Relaxed structures: Pnma YCrO3(100) on Pnma YFeO3(100)

1 cell of YCrO3(100) on 1 of YFeO3(100), with [001] along [001]; the film is strained by +0.6% and +0.5% in the plane and −0.4% along its normal. The learned potential PET-MAD placed the film on the substrate, for up to three pairs of terminations. DFT then relaxed up to 6 Å on each side of the interface, with the rest of the substrate held and the rest of the film rigid, and the same atoms of each slab alone.

The interface (14 Cr, 16 Fe, 90 O and 30 Y atoms), relaxed in r2SCAN+rVV10:
150
Lattice="5.2531 0 0 0 7.5678 0 0 0 53.76" pbc="T T F"
O 4.383 0.147 6.644
O 4.384 3.639 6.643
O 2.104 1.893 7.258
Y 5.132 5.677 7.266
Fe 2.768 0.129 7.614
Fe 2.768 3.657 7.614
O 2.956 5.675 7.589
Y 5.227 1.895 7.742
O 1.089 4.178 8.586
O 1.091 7.174 8.585
O 3.648 0.385 9.291
O 3.651 3.394 9.288
Y 2.499 5.676 9.882
O 0.587 1.892 10.04
Fe 0.037 0.031 10.267
Fe 0.037 3.754 10.268
O 4.733 5.676 10.387
Y 2.74 1.891 10.681
O 1.603 4.21 11.392
O 1.602 7.141 11.392
O 4.244 0.429 11.957
O 4.244 3.355 11.957
Y 0.099 5.676 12.658
O 2.045 1.892 12.833
Fe 2.627 0 13.05
Fe 2.627 3.784 13.05
O 3.208 5.676 13.267
Y 5.154 1.892 13.442
O 1.009 4.213 14.143
O 1.009 7.139 14.143
O 3.636 0.429 14.751
O 3.636 3.355 14.751
Y 2.527 5.676 15.452
O 0.582 1.892 15.627
Fe 0 0 15.844
Fe 0 3.784 15.844
O 4.672 5.676 16.061
Y 2.726 1.892 16.236
O 1.617 4.213 16.937
O 1.617 7.139 16.937
O 4.244 0.429 17.545
O 4.244 3.355 17.545
Y 0.099 5.676 18.246
O 2.045 1.892 18.421
Fe 2.627 0 18.638
Fe 2.627 3.784 18.638
O 3.208 5.676 18.855
Y 5.154 1.892 19.03
O 1.009 4.213 19.731
O 1.009 7.139 19.731
O 3.636 0.429 20.34
O 3.636 3.355 20.34
Y 2.527 5.676 21.04
O 0.582 1.892 21.215
Fe 0 0 21.432
Fe 0 3.784 21.432
O 4.672 5.676 21.649
Y 2.726 1.892 21.825
O 1.617 4.213 22.525
O 1.617 7.139 22.525
O 4.245 0.43 23.122
O 4.245 3.353 23.122
Y 0.105 5.676 23.826
O 2.05 1.892 24.002
Fe 2.634 3.787 24.215
Fe 2.634 7.564 24.215
O 3.215 5.676 24.434
Y 5.16 1.892 24.591
O 1.02 4.214 25.301
O 1.02 7.137 25.302
O 3.648 0.431 25.895
O 3.647 3.351 25.895
Y 2.542 5.675 26.628
O 0.579 1.891 26.782
Fe 0.003 3.783 26.972
Fe 0.004 7.567 26.972
O 4.699 5.675 27.186
Y 2.732 1.891 27.385
O 1.632 4.197 28.087
O 1.632 7.153 28.087
O 4.233 0.417 28.669
O 4.233 3.365 28.669
Y 0.102 5.675 29.383
O 2.077 1.891 29.565
Cr 2.636 3.784 29.759
Cr 2.636 7.566 29.759
O 3.191 5.675 29.935
Y 5.166 1.891 30.115
O 1.021 4.196 30.838
O 1.021 7.153 30.839
O 3.652 0.407 31.408
O 3.651 3.375 31.408
Y 2.541 5.675 32.131
O 0.557 1.891 32.303
Cr 0.005 3.783 32.491
Cr 0.005 7.567 32.491
O 4.705 5.675 32.679
Y 2.722 1.891 32.855
O 1.61 4.195 33.585
O 1.61 7.155 33.586
O 4.237 0.416 34.141
O 4.237 3.366 34.142
Y 0.097 5.675 34.871
O 2.067 1.891 35.043
Cr 2.629 0 35.238
Cr 2.63 3.783 35.238
O 3.193 5.675 35.434
Y 5.162 1.891 35.606
O 1.022 4.199 36.334
O 1.021 7.151 36.336
O 3.648 0.414 36.895
O 3.649 3.368 36.894
Y 2.536 5.675 37.623
O 0.566 1.891 37.795
Cr 0.003 -0.001 37.991
Cr 0.003 3.783 37.991
O 4.693 5.675 38.187
Y 2.724 1.891 38.358
O 1.611 4.2 39.086
O 1.61 7.149 39.089
O 4.237 0.416 39.646
O 4.237 3.366 39.647
Y 0.097 5.675 40.376
O 2.067 1.891 40.547
Cr 2.629 0 40.743
Cr 2.63 3.783 40.743
O 3.193 5.675 40.939
Y 5.162 1.891 41.111
O 1.022 4.199 41.838
O 1.021 7.151 41.841
O 3.666 0.421 42.394
O 3.668 3.361 42.394
Y 2.529 5.676 43.108
O 0.531 1.891 43.393
Cr 5.231 3.809 43.524
Cr 5.231 7.543 43.524
O 4.683 5.675 43.739
Y 2.767 1.891 43.9
O 1.621 4.173 44.499
O 1.618 7.175 44.502
O 4.18 0.397 45.202
O 4.179 3.387 45.202
Y 0.044 5.677 46.043
O 2.308 1.891 46.194
Cr 2.503 3.911 46.172
Cr 2.502 7.441 46.174
Y 0.137 1.893 46.527
O 3.169 5.676 46.531
O 0.888 3.931 47.142
O 0.886 7.422 47.143

The strained slab of Pnma YCrO3(100) alone (14 Cr, 42 O and 14 Y atoms), relaxed in r2SCAN+rVV10:
70
Lattice="5.2531 0 0 0 7.5678 0 0 0 32" pbc="T T F"
O 4.438 0.146 6.886
O 4.43 3.642 6.888
O 2.193 1.889 7.538
Y 5.152 5.678 7.576
Cr 2.792 0.088 7.817
Cr 2.787 3.696 7.82
O 3.003 5.682 7.865
Y 0.015 1.892 7.982
O 1.079 4.18 8.864
O 1.073 7.171 8.871
O 3.619 0.372 9.479
O 3.62 3.414 9.479
Y 2.487 5.677 10.133
O 0.548 1.894 10.269
Cr 0.016 0.015 10.491
Cr 0.016 3.769 10.492
O 4.711 5.675 10.618
Y 2.702 1.893 10.879
O 1.591 4.196 11.611
O 1.591 7.156 11.613
O 4.231 0.417 12.152
O 4.23 3.367 12.153
Y 0.091 5.676 12.881
O 2.06 1.892 13.053
Cr 2.623 0 13.249
Cr 2.623 3.784 13.249
O 3.186 5.676 13.444
Y 5.156 1.892 13.617
O 1.016 4.2 14.344
O 1.015 7.152 14.347
O 3.641 0.415 14.906
O 3.643 3.368 14.905
Y 2.53 5.676 15.633
O 0.56 1.892 15.806
Cr 5.25 0 16.002
Cr 5.25 3.784 16.002
O 4.687 5.676 16.197
Y 2.717 1.892 16.369
O 1.605 4.201 17.097
O 1.604 7.15 17.1
O 4.231 0.417 17.657
O 4.23 3.367 17.658
Y 0.091 5.676 18.386
O 2.06 1.892 18.558
Cr 2.623 0 18.754
Cr 2.623 3.784 18.754
O 3.186 5.676 18.949
Y 5.156 1.892 19.122
O 1.016 4.2 19.849
O 1.015 7.152 19.852
O 3.66 0.422 20.404
O 3.661 3.362 20.404
Y 2.523 5.676 21.119
O 0.524 1.892 21.404
Cr 5.225 3.809 21.535
Cr 5.225 7.544 21.535
O 4.677 5.676 21.749
Y 2.76 1.892 21.91
O 1.614 4.174 22.51
O 1.612 7.175 22.513
O 4.174 0.397 23.212
O 4.173 3.388 23.213
Y 0.038 5.678 24.053
O 2.302 1.892 24.205
Cr 2.497 3.912 24.183
Cr 2.496 7.442 24.184
Y 0.13 1.893 24.538
O 3.163 5.677 24.542
O 0.882 3.932 25.152
O 0.88 7.423 25.153
